Relaxed structures: Cmc21 Ge2ON2(110) on I41/amd TiO2(112)

1 cell of Ge2ON2(110) on 1 of TiO2(112), with [001] along [1-10]; the film is strained by +4.8% and −0.1% in the plane and −0.9% along its normal. The learned potential PET-MAD placed the film on the substrate, for up to three pairs of terminations. DFT then relaxed up to 6 Å on each side of the interface, with the rest of the substrate held and the rest of the film rigid, and the same atoms of each slab alone.

The interface (16 Ge, 16 N, 40 O and 16 Ti atoms), relaxed in r2SCAN+rVV10:
88
Lattice="5.3533 0 0 0 5.4594 0 0 0 50.4" pbc="T T F"
O 5.276 2.22 6.811
O 4.09 4.95 6.812
Ti 4.228 1.005 7.798
Ti 5.136 3.733 7.798
O 0.067 0.151 8.791
O 3.947 2.88 8.792
O 2.679 0.786 9.053
O 1.334 3.515 9.055
Ti 2.595 2.453 10.08
Ti 1.419 5.182 10.077
O 1.326 1.464 11.046
O 2.688 4.193 11.047
O 3.99 2.121 11.43
O 0.023 4.851 11.429
Ti 0 1.102 12.392
Ti 4.015 3.832 12.392
O 4.015 0.102 13.364
O 0 2.831 13.364
O 1.338 0.79 13.752
O 2.677 3.52 13.752
Ti 1.338 2.519 14.724
Ti 2.677 5.249 14.724
O 2.677 1.519 15.697
O 1.338 4.249 15.697
O 0 2.208 16.085
O 4.015 4.937 16.085
Ti 4.015 1.207 17.057
Ti 0 3.937 17.057
O 0 0.207 18.03
O 4.015 2.937 18.03
O 2.677 0.895 18.417
O 1.338 3.625 18.417
Ti 2.677 2.625 19.39
Ti 1.338 5.354 19.39
O 1.28 1.634 20.303
O 2.692 4.359 20.357
O 3.995 2.292 20.761
O 0.013 5.005 20.784
Ti 0.019 1.291 21.742
Ti 4.043 4.003 21.711
O 4.137 0.247 22.841
O 5.206 2.927 22.805
O 1.485 1.103 22.883
O 2.651 3.758 23.009
Ti 1.463 2.793 23.926
Ti 2.719 0.151 24.089
O 1.032 4.598 24.621
O 2.541 1.756 24.968
N 3.609 4.933 25.783
Ge 5.338 4.528 26.044
O 0.298 2.78 26.234
N 0.887 0.14 27.219
Ge 2.74 0.003 27.314
Ge 0.031 1.706 27.639
N 3.576 1.521 27.936
O 3.149 4.3 28.578
N 0.88 2.421 29.102
Ge 2.719 2.676 29.071
Ge 0.034 2.196 30.73
N 3.561 2.507 30.701
O 0.433 0.531 31.141
N 0.879 3.3 31.941
Ge 2.71 3.121 32.21
Ge 0.034 4.869 32.439
N 3.556 4.689 32.708
O 3.107 1.999 33.508
Ge 2.709 0.334 33.918
N 0.88 0.012 33.958
N 3.558 0.077 35.537
Ge 0.034 5.212 35.576
O 0.433 3.548 35.987
N 0.879 0.858 36.788
Ge 2.71 0.678 37.057
Ge 0.034 2.426 37.286
N 3.556 2.246 37.555
O 3.107 5.015 38.355
N 0.88 3.029 38.805
Ge 2.709 3.351 38.765
Ge 0.035 2.749 40.417
N 3.56 3.104 40.385
O 0.299 1.043 40.738
N 0.893 3.851 41.629
Ge 2.719 3.717 41.892
Ge 0.067 5.446 42.162
N 3.585 5.244 42.435
Ge 2.496 0.994 43.17
O 3.184 2.582 43.196
N 0.861 0.692 43.601

The strained slab of Cmc21 Ge2ON2(110) alone (16 Ge, 16 N and 8 O atoms), relaxed in r2SCAN+rVV10:
40
Lattice="5.3533 0 0 0 5.4594 0 0 0 30.72" pbc="T T F"
N 3.541 4.792 6.504
O 0.549 2.932 6.923
Ge 5.181 4.505 6.934
N 0.921 0.27 7.656
Ge 2.752 0.063 7.931
Ge 0.054 1.791 8.214
N 3.58 1.656 8.471
O 2.978 4.467 9.359
N 0.893 2.398 9.722
Ge 2.723 2.759 9.685
Ge 0.04 2.165 11.34
N 3.57 2.494 11.302
O 0.439 0.5 11.751
N 0.885 3.269 12.552
Ge 2.716 3.09 12.821
Ge 0.04 4.838 13.05
N 3.561 4.658 13.319
O 3.113 1.968 14.119
Ge 2.715 0.303 14.529
N 0.886 5.441 14.569
N 3.564 0.045 16.148
Ge 0.04 5.181 16.187
O 0.439 3.517 16.598
N 0.885 0.826 17.399
Ge 2.716 0.647 17.668
Ge 0.04 2.395 17.896
N 3.561 2.215 18.166
O 3.113 4.984 18.966
N 0.886 2.998 19.416
Ge 2.715 3.32 19.376
Ge 0.041 2.718 21.028
N 3.566 3.073 20.995
O 0.305 1.012 21.349
N 0.899 3.82 22.239
Ge 2.725 3.686 22.503
Ge 0.072 5.415 22.773
N 3.591 5.213 23.045
Ge 2.502 0.962 23.781
O 3.19 2.55 23.807
N 0.867 0.66 24.212
